Relaxed surfaces of Ta2As (Pnnm)

Miller indices refer to the conventional cell with roughly a = 11.9 Å, b = 14.8 Å, c = 3.5 Å. A slab's termination, or an adsorbate's site, needn't be the most stable one. Unless it was free, the lattice is the bulk crystal's, which may come from another functional.

A (100) slab (12 As and 24 Ta atoms), relaxed in r2SCAN+rVV10:
36
Lattice="3.4648 0 0 0 14.7677 0 0 0 26.8094" pbc="T T F"
As 0 1.043 7.379
As 0 12.395 8.092
Ta 1.732 2.751 8.4
Ta 1.732 14.322 8.815
Ta 1.732 6.571 9.212
As 0 4.507 9.293
Ta 0 8.688 9.394
Ta 1.732 11.082 9.634
Ta 0 1.558 10.127
Ta 0 13.137 10.79
Ta 1.732 3.818 11.324
Ta 0 6.218 11.397
As 0 10.404 11.443
Ta 1.732 8.472 11.783
Ta 1.732 0.323 12.161
As 0 2.256 12.645
Ta 1.732 11.786 12.794
As 1.732 6.188 13.322
As 0 13.572 13.488
Ta 0 4.402 14.016
As 1.732 9.64 14.165
Ta 0 7.707 14.648
Ta 0 1.088 15.026
As 1.732 3.021 15.366
Ta 1.732 13.602 15.412
Ta 0 11.202 15.485
Ta 1.732 5.753 16.02
Ta 1.732 8.942 16.682
Ta 0 3.698 17.176
Ta 1.732 1.304 17.415
As 1.732 11.891 17.517
Ta 0 13.955 17.597
Ta 0 6.939 17.994
Ta 0 10.135 18.409
As 1.732 5.011 18.717
As 1.732 8.426 19.43

A (100) slab (12 As and 24 Ta atoms), relaxed in r2SCAN+rVV10 with the first 15 atoms held:
36
Lattice="3.4648 0 0 0 14.7677 0 0 0 26.1049" pbc="T T F"
Ta 0 13.146 10.766
Ta 1.732 3.793 11.423
As 0 10.394 11.355
Ta 0 6.215 11.475
Ta 1.732 8.45 11.795
Ta 1.732 0.331 12.121
As 0 2.225 12.683
Ta 1.732 11.765 12.73
As 1.732 6.18 13.375
As 0 13.564 13.435
Ta 0 4.381 14.079
As 1.732 9.608 14.126
Ta 0 7.715 14.688
Ta 0 1.066 15.015
Ta 1.732 13.598 15.334
As 0 1.075 7.407
As 1.732 8.822 7.597
As 0 12.436 8.055
Ta 1.732 2.785 8.446
Ta 1.732 14.326 8.827
Ta 1.732 6.456 9.185
As 0 4.493 9.381
Ta 0 8.617 9.431
Ta 1.732 11.038 9.51
Ta 0 1.57 10.148
As 1.732 3.027 15.449
Ta 0 11.192 15.439
Ta 1.732 5.773 16.053
Ta 1.732 8.979 16.67
Ta 0 3.734 17.268
Ta 1.732 1.238 17.392
As 1.732 11.787 17.496
Ta 0 13.868 17.549
Ta 0 7.093 17.924
Ta 0 9.979 18.429
As 1.732 5.215 18.751

A (110) slab (24 As and 48 Ta atoms), relaxed in r2SCAN+rVV10 with the first 37 atoms held:
72
Lattice="3.4648 0 0 0 18.9341 0 0 0 32.9684" pbc="T T F"
Ta 0 11.109 11.959
Ta 0 1.923 12.143
As 0 8.35 12.147
Ta 0 14.538 12.198
As 1.732 16.551 12.2
As 0 4.576 12.508
Ta 1.732 6.506 12.723
Ta 1.732 18.913 13.293
Ta 1.732 9.566 13.607
Ta 1.732 12.682 13.754
Ta 1.732 3.335 14.068
Ta 1.732 15.742 14.638
As 0 17.672 14.853
Ta 0 1.391 15.218
As 1.732 5.697 15.161
Ta 0 7.71 15.163
As 0 13.898 15.214
Ta 0 11.139 15.402
As 1.732 9.347 16.276
As 1.732 2.553 16.721
Ta 1.732 18.404 16.692
Ta 0 4.573 16.785
Ta 0 15.894 17.034
Ta 1.732 13.523 17.199
Ta 1.732 6.833 17.539
As 0 11.694 17.946
Ta 0 9.139 18.207
Ta 0 1.591 18.397
As 0 17.97 18.657
Ta 1.732 3.897 19.064
Ta 1.732 16.141 19.404
Ta 0 13.77 19.57
Ta 0 6.157 19.818
As 1.732 8.177 19.882
Ta 1.732 11.26 19.911
As 1.732 1.383 20.327
Ta 0 18.525 21.201
As 1.732 14.118 7.325
Ta 1.732 10.841 7.626
Ta 0 16.178 7.818
Ta 0 8.516 7.856
Ta 1.732 6.328 8.171
Ta 1.732 18.3 8.406
As 0 4.29 8.47
Ta 0 1.704 8.99
Ta 0 13.12 9.081
As 0 10.599 9.451
Ta 1.732 15.393 9.832
Ta 1.732 8.791 10.221
Ta 0 6.345 10.34
As 1.732 0.819 10.621
Ta 1.732 3.814 10.595
Ta 0 17.718 10.624
As 1.732 12.904 11.046
Ta 0 3.045 21.403
Ta 0 9.336 21.385
As 0 15.74 21.397
As 1.732 5.039 21.457
As 0 11.98 21.778
Ta 1.732 13.903 22.044
Ta 1.732 7.369 22.609
Ta 1.732 17.012 22.796
Ta 1.732 1.25 23.013
Ta 1.732 10.731 23.302
Ta 1.732 4.098 23.783
Ta 0 8.762 24.222
Ta 0 15.129 24.188
As 0 6.129 24.378
Ta 0 18.56 24.504
As 1.732 13.142 24.59
As 0 2.299 24.808
As 1.732 16.804 25.508
